Relaxed surfaces of MgMnTe2 (Pna21)

Miller indices refer to the conventional cell with roughly a = 7.8 Å, b = 9.0 Å, c = 7.3 Å. A slab's termination, or an adsorbate's site, needn't be the most stable one. Unless it was free, the lattice is the bulk crystal's, which may come from another functional.

A (011) slab (8 Mg, 8 Mn and 16 Te atoms), relaxed in r2SCAN+rVV10 with the first 10 atoms held:
32
Lattice="7.779 0 0 0 11.6294 0 0 0 25.7181" pbc="T T F"
Mn 7.141 3.76 11.44
Mn 4.527 9.574 11.44
Te 3.279 0.271 12.105
Te 0.61 6.086 12.105
Mg 3.228 5.505 12.859
Mg 0.662 11.32 12.859
Te 7.169 2.066 13.573
Te 4.5 7.881 13.573
Mg 4.551 1.442 14.292
Mg 7.117 7.257 14.292
Te 4.809 1.605 7.62
Te 7.097 6.452 7.695
Mg 6.426 3.823 8.206
Mg 6.757 0.467 9.112
Mg 4.888 6.771 9.194
Te 3.088 8.736 9.28
Te 0.785 2.524 9.475
Mn 0.684 7.601 9.808
Mn 3.432 1.958 9.929
Te 4.582 4.37 10.714
Te 7.129 9.936 10.721
Te 3.149 3.768 15.127
Te 0.641 9.686 15.057
Mn 0.379 3.451 15.792
Mn 3.206 8.972 15.813
Mn 7.234 0.267 16.037
Mn 4.506 6.075 16.154
Te 7.117 5.744 16.545
Te 4.588 11.344 16.482
Mg 2.846 1.7 17.089
Te 3.065 7.38 17.817
Te 0.347 1.833 17.982

A (112) slab (16 Mg, 16 Mn and 32 Te atoms), relaxed in r2SCAN+rVV10 with the first 24 atoms held:
64
Lattice="11.8977 0 0 -1.7255 13.8845 0 0 0 26.292" pbc="T T F"
Mg 1.263 6.595 11.066
Te 2.114 11.792 11.111
Te -0.427 4.396 11.318
Mg 8.909 13.145 11.31
Mg 8.906 5.354 11.842
Te 9.81 10.555 11.808
Te 7.174 3.186 12.075
Mn 4.648 11.885 12.107
Mn 4.677 4.124 12.618
Te 5.513 9.345 12.565
Te 2.972 2.017 12.882
Mn 0.409 10.632 12.89
Mn 0.438 2.871 13.402
Te 1.221 8.088 13.427
Te 10.676 0.731 13.687
Mg 8.078 9.396 13.655
Mg 8.075 1.604 14.187
Te 8.925 6.802 14.232
Mg 3.823 8.155 14.431
Te 4.659 13.29 14.439
Te 4.724 5.564 14.929
Mg 3.82 0.363 14.963
Mn -0.438 6.895 15.228
Te 0.362 12.08 15.196
Te 0.778 4.246 7.205
Te 8.844 11.129 7.423
Te 9.038 2.272 7.768
Te 4.706 9.029 7.995
Mn 8.458 13.727 8.175
Te 4.666 1.691 8.448
Mg 6.414 11.027 8.538
Mg 3.096 3.921 8.615
Mg 10.863 5.766 8.648
Mn 11.381 2.713 9.003
Te 0.246 8.247 8.985
Mg 2.472 9.797 9.257
Mn 9.636 9.35 9.374
Te 0.573 0.335 9.544
Te 8.295 6.901 9.546
Mn 7.107 1.896 9.628
Mn 5.706 7.8 10.215
Te 6.253 13.165 10.326
Mg 3.211 0.596 10.471
Te 3.873 5.756 10.577
Te 0.456 4.322 15.639
Mn 9.647 12.91 15.778
Te 7.968 10.845 15.971
Mn 7.211 5.638 16.096
Mg 1.227 9.701 16.505
Te 7.974 3.025 16.553
Mg 10.645 2.45 16.697
Mn 5.469 11.78 16.656
Te 3.911 9.55 16.799
Mg 2.987 4.415 16.937
Mn 6.468 0.825 17.181
Mg 8.88 8.546 17.201
Mn 1.815 0.096 17.339
Te 3.862 1.719 17.392
Te -0.41 7.977 17.689
Mn 4.697 7.092 17.844
Te 11.266 0.235 18.172
Te 7.276 6.797 18.475
Te 5.518 13.017 18.912
Te 2.91 5.806 19.168

A (122) slab (16 Mg, 16 Mn and 32 Te atoms), relaxed in r2SCAN+rVV10 with the first 25 atoms held:
64
Lattice="11.6294 0 0 -4.6607 16.5689 0 0 0 25.035" pbc="T T F"
Te 1.425 11.616 10.896
Te 3.22 15.773 10.936
Te 9.582 3.299 11.007
Te -0.359 7.426 10.966
Mn 3.179 3.569 11.625
Mn 4.914 7.709 11.619
Mg 6.659 11.827 11.622
Mg -3.219 15.972 11.629
Te 5.456 5.05 11.836
Te 7.24 9.11 11.813
Te 3.768 0.922 11.878
Te -2.595 13.267 11.854
Mn 8.993 1.115 12.524
Mn -0.901 5.255 12.518
Mg 0.844 9.418 12.504
Mg 2.596 13.563 12.511
Te 11.271 0.122 13.642
Te 1.425 4.312 13.571
Te 3.22 8.469 13.612
Te 4.922 12.564 13.683
Mn 4.914 0.405 14.295
Mg 6.659 4.523 14.297
Mg 8.411 8.668 14.304
Mn -1.482 12.834 14.3
Te 7.24 1.806 14.489
Te 6.123 2.427 8.07
Te 7.835 6.829 8.168
Te -0.468 15.12 8.249
Te -2.177 10.685 8.314
Mg 6.852 9.479 8.665
Mg 1.834 16.407 8.671
Te 2.238 3.748 9.034
Te 5.522 12.135 9.033
Te -4.235 16.26 9.028
Mn 3.905 1.234 9.128
Te 3.978 8.062 9.058
Mg 0.002 2.292 9.6
Mg 7.197 4.514 9.617
Mn -1 12.75 9.632
Mg 1.866 6.41 9.705
Mn 3.499 10.559 9.742
Mn 9.186 8.476 9.757
Mn 5.439 14.716 9.876
Te 9.035 5.964 14.45
Te 0.829 14.31 14.472
Te -0.891 10.189 14.666
Mg 1.073 2.031 15.279
Mg 2.835 6.13 15.316
Mn 4.486 10.32 15.306
Mn 6.241 14.428 15.303
Mn -0.423 5.115 15.812
Mn 1.406 9.2 15.891
Mg 9.441 0.963 16.103
Mg 2.874 13.434 16.136
Mn 4.975 2.709 16.165
Te -2.962 13.798 16.333
Te 3.285 0.772 16.368
Te 6.673 9.123 16.38
Mg 8.309 11.19 16.416
Te 5.182 5.272 16.487
Te -0.647 2.868 17.243
Te 0.983 6.927 17.178
Te 2.801 10.964 17.283
Te 4.616 15.13 17.338
